Relaxed crystal structures

PI3 (P63), relaxed in r2SCAN:
{"group": "P6_3", "cell": {"a": 7.26, "c": 7.66}, "sites": [["P", "2b", "1/3", "2/3", 0.141], ["I", "6c", 0.0356, 0.3471, 0.0042]]}

Na5PI2 (R-3m), relaxed in r2SCAN:
{"group": "R-3m", "cell": {"a": 4.901, "c": 36.736}, "sites": [["Na", "3b", 0, 0, 0.5], ["Na", "6c", 0, 0, 0.0736], ["Na", "6c", 0, 0, 0.3205], ["P", "3a", 0, 0, 0], ["I", "6c", 0, 0, 0.2144]]}

KNa4PI2 (R-3m), relaxed in r2SCAN:
{"group": "R-3m", "cell": {"a": 4.979, "c": 38.413}, "sites": [["K", "3b", 0, 0, 0.5], ["Na", "6c", 0, 0, 0.0703], ["Na", "6c", 0, 0, 0.3221], ["P", "3a", 0, 0, 0], ["I", "6c", 0, 0, 0.2207]]}

KPF6 (R-3), relaxed in r2SCAN:
{"group": "R-3", "cell": {"a": 7.141, "c": 7.031}, "sites": [["K", "3b", 0, 0, 0.5], ["P", "3a", 0, 0, 0], ["F", "18f", 0.1386, 0.2092, 0.1337]]}

K2Na4PI3 (P-3m1), relaxed in r2SCAN:
{"group": "P-3m1", "cell": {"a": 4.984, "c": 16.921}, "sites": [["K", "2d", "1/3", "2/3", 0.6218], ["Na", "2c", 0, 0, 0.1595], ["Na", "2d", "1/3", "2/3", 0.0253], ["P", "1a", 0, 0, 0], ["I", "2d", "1/3", "2/3", 0.2555], ["I", "1b", 0, 0, 0.5]]}

Cs4PH2I3 (Fmm2), relaxed in r2SCAN:
{"group": "Fmm2", "cell": {"a": 9.426, "b": 12.826, "c": 12.772}, "sites": [["Cs", "8b", 0.25, 0.25, 0], ["Cs", "8d", 0.2493, 0, 0.2496], ["P", "4a", 0, 0, 0.984], ["H", "8c", 0, 0.0796, 0.0625], ["I", "4a", 0, 0, 0.5006], ["I", "8c", 0, 0.2516, 0.2523]]}
